Relaxed structures: LaTl on amorphous HfO2

The learned potential PET-MAD made the oxide and the electrode by melting and quenching. DFT then relaxed the atoms toward forces of 0.1 eV/Å.

A periodic stack of oxide and electrode (Hf42La19O84Tl18), relaxed in r2SCAN:
163
Lattice="10.5 0 0 0 10.5 0 0 0 25.7738" pbc="T T T"
O 1.272 5.984 0.118
O 9.34 10.409 0.076
O 3.009 3.635 0.283
O 8.072 3.286 0.487
Hf 6.108 2.674 0.56
Hf 5.281 10.102 0.568
O 1.31 8.404 0.742
Hf 5.588 6.78 0.787
O 4.052 8.458 0.806
O 6.798 8.658 0.986
O 3.705 5.98 1.073
O 4.445 1.479 1.199
O 9.743 5.136 1.332
O 1.819 0.571 1.425
Hf 9.927 3.112 1.415
O 9.452 7.913 1.631
Hf 10.453 9.765 1.616
O 7.259 5.962 1.756
Hf 0.562 6.723 1.811
O 5.241 3.835 2.118
O 10.004 1.291 2.29
Hf 3.201 4.366 2.279
O 1.246 3.207 2.41
O 6.906 2.007 2.592
O 5.329 10.125 2.628
O 8.423 9.881 2.792
O 5.451 7.419 2.923
Hf 7.709 7.993 2.913
Hf 3.822 8.75 3.021
O 2.139 7.662 3.145
Hf 6.976 4.205 3.185
O 1.319 5.435 3.327
Hf 1.645 1.274 3.357
O 8.918 3.417 3.405
Hf 5.133 1.446 3.637
O 0.623 9.899 3.582
O 3.344 2.684 3.66
Hf 8.526 1.076 3.76
O 3.996 5.341 3.937
O 3.266 0.075 3.954
O 9.331 7.535 4.22
Hf 0.262 3.984 4.437
O 7.243 5.806 4.368
O 5.855 3.423 4.663
O 0.464 2.07 4.779
O 6.886 8.438 4.819
O 6.769 0.814 4.896
Hf 2.399 6.492 4.89
Hf 5.524 6.788 5.041
O 3.907 8.191 5.034
O 9.124 0.018 5.42
Hf 0.075 9.013 5.353
Hf 3.895 3.751 5.563
O 1.888 4.486 5.645
O 4.379 1.614 5.72
O 9.621 4.78 5.843
Hf 8.59 6.516 5.915
O 0.86 7.177 5.864
Hf 3.72 10.242 6.138
O 4.068 5.842 6.244
Hf 7.45 9.703 6.347
O 1.631 9.954 6.252
O 6.677 6.669 6.74
O 9.012 8.351 6.808
La 6.497 2.326 6.897
O 5.497 9.886 7.014
La 0.768 4.793 7.887
La 5.15 5.681 8.327
La 1.316 0.341 8.483
Tl 3.666 2.688 8.655
Tl 2.125 7.553 9.097
Tl 8.301 0.725 9.265
La 8.964 7.733 9.28
La 5.297 9.777 9.417
Tl 10.358 2.928 10.554
La 6.629 3.21 10.631
Tl 3.417 5.036 11.078
Tl 6.025 6.933 11.232
Tl 0.322 9.712 11.247
La 2.766 1.749 11.957
Tl 8.629 5.706 11.978
La 3.299 8.37 12.073
Tl 6.051 0.678 12.443
La 0.905 4.963 13.091
La 9.225 1.229 13.305
La 5.501 4.234 13.693
La 7.495 8.355 13.887
Tl 0.453 8.454 13.986
Tl 4.369 10.028 14.583
Tl 8.532 4.093 14.69
Tl 2.877 3.046 15.04
La 3.399 6.846 15.112
Tl 6.722 5.915 16.344
La 1.764 0.08 16.567
Tl 0.389 3.346 16.63
Tl 8.937 10.07 16.589
La 10.005 6.73 16.726
Tl 4.958 1.431 16.789
La 7.827 2.694 17.613
La 5.617 8.746 17.582
La 3.97 4.26 18.01
Tl 2.556 7.308 18.16
O 2.07 0.775 18.781
O 9.6 6.571 18.918
O 6.58 4.07 19.176
Hf 7.696 5.948 19.394
O 6.929 7.79 19.383
Hf 0.698 2.078 19.452
O 5.122 9.888 19.679
O 9.291 1.871 19.882
O 1.348 3.895 19.861
Hf 3.659 0.726 20.069
Hf 0.589 5.821 20.176
O 4.134 2.9 20.282
O 9.152 5.139 20.811
O 8.566 9.663 20.798
Hf 6.514 9.024 20.89
Hf 5.88 3.82 21.046
O 2.624 5.676 21.039
O 2.648 9.584 20.971
O 6.487 5.708 21.148
O 1.89 1.723 21.215
Hf 2.953 7.607 21.439
O 0.628 7.406 21.478
Hf 8.49 1.055 21.562
O 6.529 0.474 21.677
Hf 2.571 3.68 21.696
O 7.442 2.893 21.788
O 4.976 7.834 21.791
O 4.114 0.827 22.226
Hf 9.688 8.592 22.197
O 0.701 4.403 22.437
O 7.645 7.922 22.368
Hf 9.002 4.199 22.544
O 4.527 4.414 22.481
O 0.168 10.369 22.459
Hf 2.385 10.44 22.803
O 9.598 2.304 22.9
Hf 6.268 6.677 23.047
O 2.561 8.46 23.425
O 8.267 0.134 23.508
O 7.371 4.979 23.511
Hf 5.697 0.748 23.554
O 2.59 3.037 23.717
O 2.628 5.683 23.958
O 9.592 8.294 24.118
Hf 10.077 0.915 24.25
O 6.001 9.345 24.244
O 5.299 2.623 24.428
O 9.676 4.922 24.381
O 1.471 0.459 24.537
Hf 1.129 4.425 24.473
Hf 4.249 4.48 24.472
O 4.759 6.676 24.545
O 3.952 0.285 24.743
Hf 7.942 9.075 24.948
O 7.276 7.039 24.983
Hf 2.695 7.376 25.237
O 0.398 2.614 25.459
O 6.691 0.832 25.6
Hf 8.096 5.276 25.593
Hf 2.704 1.611 25.708
O 5.958 4.756 25.679

A periodic stack of oxide and electrode (Hf42La19O84Tl18), relaxed in r2SCAN:
163
Lattice="10.5 0 0 0 10.5 0 0 0 25.7599" pbc="T T T"
O 10.178 2.155 0.09
Hf 0.655 4.103 0.179
O 0.338 6.163 0.15
Hf 0.991 0.564 0.397
O 6.837 8.829 0.466
O 0.401 9.105 0.488
O 2.785 7.583 0.572
O 6.327 5.71 0.811
Hf 4.196 5.847 0.756
O 5.329 1.003 1.021
Hf 3.66 2.614 1.154
O 7.391 2.746 1.509
O 8.995 7.525 1.462
O 2.592 0.377 1.724
Hf 0.78 7.47 1.651
Hf 4.056 9.434 1.745
O 1.794 3.199 1.765
O 10.014 4.067 1.937
Hf 7.01 7.311 1.938
Hf 9.215 2.103 2.014
O 0.114 0.648 2.23
O 4.097 4.521 2.22
O 4.785 7.392 2.203
O 1.733 5.972 2.806
Hf 6.19 1.434 2.9
O 8.054 0.606 2.953
O 4.26 2.203 3.044
O 2.584 8.717 3.053
O 5.03 10.162 3.287
Hf 0.925 3.983 3.492
O 7.309 6.009 3.495
O 0.225 8.308 3.575
O 7.051 8.486 3.586
Hf 1.301 10.4 3.72
O 6.552 3.332 3.872
Hf 3.238 6.96 3.92
O 9.402 2.873 3.972
Hf 4.63 3.894 4.158
O 1.186 2.011 4.32
Hf 8.105 4.488 4.548
O 10.074 5.317 4.577
O 4.803 5.832 4.709
Hf 8.084 9.869 4.703
O 10.097 0.042 4.844
O 2.617 4.026 4.75
O 6.41 0.836 4.929
Hf 6.408 7.2 5.118
O 2.845 0.303 5.197
Hf 0.004 7.15 5.262
O 4.408 8.117 5.26
Hf 4.792 10.072 5.416
O 2.013 6.955 5.467
Hf 9.727 1.843 5.744
O 8.852 8.187 5.663
O 4.668 2.648 5.798
Hf 2.615 2.277 5.899
O 7.366 5.68 6.03
O 6.601 9.024 6.051
O 8.086 3.161 6.196
O 8.288 0.554 6.516
O 0.735 2.474 6.807
Hf 6.505 1.808 6.867
O 5.105 0.397 7.26
La 3.336 6.7 7.493
La 8.346 9.038 7.983
La 7.75 4.945 8.178
Tl 1.491 9.234 8.334
Tl 0.159 6.421 8.442
Tl 3.833 3.447 8.53
La 0.747 3.106 8.999
La 4.251 0.176 9.468
Tl 7.907 1.822 9.6
Tl 5.804 7.326 9.683
Tl 0.186 0.131 10.631
La 5.751 3.972 10.983
Tl 8.585 6.293 11.066
La 1.929 6.626 11.264
Tl 2.593 2.965 11.602
La 7.657 10.16 11.899
La 9.661 3.127 12.51
La 5.16 8.2 12.796
Tl 4.574 0.869 12.968
Tl 9.854 7.843 13.299
La 1.621 10.164 13.511
Tl 6.803 2.656 13.928
La 7.147 6.104 14.196
La 3.727 4.023 14.445
Tl 2.821 7.159 14.699
La 8.625 0.097 15.201
Tl 1.067 2.424 15.401
Tl 9.025 4.051 15.809
Tl 6.114 8.618 15.932
La 10.427 6.981 16.444
La 4.145 0.744 16.455
Tl 0.914 10.269 16.821
Tl 6.093 3.242 16.966
Tl 7.155 6.355 17.837
La 3.522 7.859 17.798
La 2.801 3.757 18.059
La 9.047 2.174 18.608
O 1.101 7.608 18.558
O 3.574 1.469 18.825
O 3.047 5.803 19.113
Hf 0.075 9.245 19.427
O 1.152 3.028 19.621
O 10.402 0.673 19.763
O 4.666 3.733 19.818
O 8.615 8.821 19.789
Hf 1.91 1.183 20.049
Hf 5.338 1.75 20.036
O 7.424 1.231 20.088
Hf 4.839 5.669 20.187
Hf 1.387 6.478 20.231
O 4.202 7.786 20.198
O 8.99 3.716 20.311
Hf 8.509 6.834 20.547
O 5.602 10.17 20.679
O 1.784 9.593 20.78
O 0.034 7.734 21.112
O 6.814 5.633 21.18
Hf 7.59 9.974 21.212
O 3.581 1.002 21.362
Hf 3.976 9.32 21.406
Hf 0.26 3.726 21.458
O 1.827 5.019 21.552
O 6.077 2.697 21.777
Hf 7.719 3.865 21.833
O 7.331 7.962 21.823
O 1.242 1.979 21.963
O 9.224 5.475 22.161
O 4.467 5.672 22.174
O 9.523 10.232 22.169
O 9.172 2.781 22.746
Hf 0.668 9.102 22.684
O 4.918 8.37 22.952
Hf 6.207 6.682 23.061
O 7.274 0.024 23.205
O 3.387 3.28 23.197
O 2.666 9.721 23.203
Hf 2.602 1.351 23.321
O 1.991 7.205 23.296
Hf 2.736 5.236 23.414
Hf 5.302 2.918 23.631
O 6.683 4.585 23.648
Hf 9.05 1.046 23.741
O 0.726 4.495 23.778
O 4.712 1.042 23.892
O 10.026 8.062 23.954
O 0.575 0.339 24.061
Hf 9.706 6.009 24.063
O 7.82 6.983 24.396
Hf 3.431 8.186 24.427
O 4.508 6.43 24.54
O 7.049 2.151 24.646
Hf 6.207 0.164 25.083
O 8.996 4.53 25.238
O 2.443 1.817 25.316
O 8.514 0.089 25.488
O 2.64 4.794 25.532
Hf 8.807 8.607 25.549
O 4.462 9.505 25.501
O 4.995 3.619 25.621
Hf 7.149 4.03 25.74

A periodic stack of oxide and electrode (Hf42La19O84Tl18), relaxed in r2SCAN:
163
Lattice="10.5 0 0 0 10.5 0 0 0 25.5164" pbc="T T T"
Hf 0.6 1.466 0.143
Hf 0.69 6.609 0.064
Hf 8.268 9.299 0.244
Hf 5.519 6.45 0.438
Hf 3.194 8.839 0.398
O 2.064 0.141 0.615
O 9.782 7.948 0.668
O 4.522 10.223 1.114
O 6.774 8.252 1.229
O 6.987 0.443 1.296
O 2.102 2.74 1.272
O 4.414 4.864 1.286
O 1.823 5.361 1.292
O 9.767 4.917 1.441
O 6.955 5.305 1.568
O 1.71 7.887 1.585
O 4.713 2.201 1.725
O 4.211 7.561 1.699
O 10.153 2.168 1.8
O 9.269 10.005 2.015
Hf 2.982 1.001 2.402
Hf 8.403 1.319 2.546
Hf 0.806 3.866 2.456
Hf 5.938 9.508 2.64
Hf 5.482 3.784 2.706
O 7.438 3.147 2.776
Hf 0.005 8.56 2.762
Hf 2.837 6.65 3.045
Hf 8.381 5.224 3.102
O 1.454 10.161 3.092
O 8.977 7.147 3.232
O 4.283 10.391 3.597
O 7.251 0.117 3.817
O 1.945 4.893 3.799
O 2.085 2.177 3.854
O 4.445 5.282 3.857
O 9.86 4.132 4.022
O 1.094 7.221 4.033
O 9.405 1.458 4.31
O 6.15 8.243 4.292
O 4.88 2.825 4.436
O 3.656 7.785 4.47
O 7.121 5.71 4.58
O 9.84 9.332 4.69
Hf 0.76 0.45 4.822
Hf 8.025 7.69 5.02
Hf 3.129 3.81 5.133
Hf 5.131 6.457 5.501
Hf 4.101 9.574 5.462
Hf 8.077 0.449 5.671
Hf 0.936 6.008 5.726
Hf 9.957 2.946 5.773
O 1.176 3.909 5.994
O 2.338 10.38 5.96
O 5.713 0.334 6.099
O 7.67 2.432 6.118
O 9.518 6.69 6.065
O 3.123 5.659 6.211
Hf 5.627 2.359 6.338
O 5.545 4.558 6.526
O 7.952 9.128 6.527
O 9.981 0.726 6.642
O 3.562 2.667 6.792
O 4.577 8.118 6.818
La 7.799 5.085 7.255
La 10.131 8.656 7.54
La 1.612 1.541 7.918
La 6.39 8.594 8.274
La 2.804 7.396 8.386
La 4.125 4.329 8.64
Tl 0.327 4.701 8.691
Tl 6.314 1.984 9.407
Tl 3.916 0.005 9.681
Tl 8.989 0.437 9.803
Tl 8.682 7.129 10.111
Tl 5.821 6.253 10.736
Tl 1.599 3.135 10.989
La 8.71 3.599 11.177
La 1.203 10.037 11.221
Tl 0.903 6.396 11.27
La 6.432 9.934 11.685
La 4.667 3.263 12.095
La 3.455 7.426 12.802
Tl 9.136 0.575 13.132
La 8.781 7.063 13.448
Tl 3.95 0.471 13.753
Tl 5.849 5.688 14.116
La 1.019 2.69 14.258
Tl 0.867 8.933 14.479
La 7.089 2.598 14.634
Tl 6.969 9.733 15.058
Tl 1.675 5.937 15.305
Tl 9.3 4.687 15.597
La 3.875 3.532 15.757
Tl 2.546 0.357 16.314
Tl 9.966 0.412 16.41
La 4.709 7.951 16.692
Tl 6.536 5.082 17.046
La 8.722 7.659 17.268
La 7.432 1.73 17.992
La 0.736 3.464 18.13
O 0.202 7.599 18.631
Hf 0.929 9.472 18.74
Hf 3.16 1.153 18.959
O 3.209 3.181 19.028
O 5.109 7.944 19.029
O 5.235 0.622 19.119
O 7.693 8.208 19.295
O 1.158 1.234 19.502
O 9.412 2.895 19.522
O 2.8 9.577 19.57
O 6.706 3.17 19.814
O 1.346 5.116 19.848
O 8.432 5.647 19.83
O 7.988 0.701 19.966
Hf 6.42 6.514 19.98
O 10.091 9.684 20.175
O 4.61 5.679 20.326
Hf 4.661 9.371 20.276
Hf 10.457 6.551 20.39
Hf 9.908 1.175 20.611
Hf 3.165 4.412 20.559
Hf 5.78 1.769 20.898
Hf 8.11 9.253 20.947
Hf 8.294 3.916 20.973
O 3.796 1.041 21.067
O 1.368 7.54 21.377
O 6.161 10.258 21.542
O 9.212 7.672 21.715
O 6.574 7.824 21.691
O 4.61 3.275 21.887
O 6.856 5.243 21.861
O 9.861 5.165 21.897
O 1.99 3.425 22.008
O 9.69 2.574 22.136
O 4.033 8.689 22.112
O 8.947 0.18 22.293
O 6.997 2.422 22.38
Hf 2.128 8.795 22.601
O 1.719 0.22 22.657
Hf 3.095 1.718 22.894
Hf 8.206 6.465 22.998
Hf 0.393 3.974 23.212
Hf 5.801 9.109 23.324
Hf 5.933 4.079 23.42
Hf 8.44 1.588 23.624
O 4.36 0.23 23.925
O 7.65 8.227 24.038
O 6.907 0.153 24.316
O 1.695 2.496 24.285
O 1.64 5.179 24.304
O 4.484 5.288 24.368
O 9.614 5.823 24.433
O 4.332 2.714 24.456
O 1.852 8.039 24.465
O 6.909 5.729 24.555
O 9.738 2.999 24.739
O 4.764 8.063 24.751
O 9.515 0.39 25.001
O 6.936 2.867 25.047
Hf 3.072 4.159 25.38
Hf 8.314 4.439 25.43
Hf 5.465 1.215 25.454
